Relaxed structures from a DFT study of the gas-phase ligand exchange IrCp(CO)2 + AlH3 → IrH(CO)2 + AlH2Cp

They can include metastable forms and fragments. Learned potentials proposed many of the starting structures.

A free molecule (2 C, 1 H, 1 Ir and 2 O atoms, singlet), relaxed in ωB97X-D3(BJ):
6
pbc="F F F"
Ir 0.498 0.108 0.317
C -0.887 0.708 1.48
O -1.825 1.066 2.025
C 1.173 -0.266 -1.425
O 1.402 -0.461 -2.528
H -0.362 -1.154 0.13

The reactants' complex (1 Al, 7 C, 8 H, 1 Ir and 2 O atoms, singlet), relaxed in ωB97X-D3(BJ):
19
pbc="F F F"
Ir 0.212 0.188 -0.599
C -1.006 1.254 0.931
H -2.088 1.352 0.853
C -0.029 2.21 0.461
H -0.247 3.14 -0.062
C 1.254 1.707 0.771
H 2.207 2.176 0.531
C 1.082 0.435 1.437
H 1.879 -0.205 1.813
C -0.317 0.193 1.594
H -0.773 -0.667 2.081
C 1.525 -0.782 -1.523
O 2.344 -1.366 -2.061
C -0.913 0.147 -2.099
O -1.616 0.142 -2.998
Al -0.787 -2.263 -0.321
H -2.271 -1.916 0.192
H 0.213 -2.855 0.79
H -0.67 -2.888 -1.791

An intermediate (1 Al, 7 C, 8 H, 1 Ir and 2 O atoms, singlet), relaxed in ωB97X-D3(BJ):
19
pbc="F F F"
Ir 1.303 0.198 -0.526
C -1.147 -1.679 -0.621
H -0.988 -2.703 -0.962
C -0.737 -0.497 -1.338
H -0.507 -0.471 -2.405
C -1.092 0.631 -0.545
H -1.122 1.673 -0.869
C -1.691 0.139 0.674
H -2.321 0.752 1.327
C -1.747 -1.293 0.564
H -2.128 -1.962 1.338
C 1.603 1.354 -2.03
O 1.764 2.08 -2.893
C 3.055 0.406 0.081
O 4.121 0.524 0.474
Al 0.104 0.384 1.801
H 0.112 -0.645 3.013
H 1.062 -0.81 0.784
H 0.357 1.92 2.133
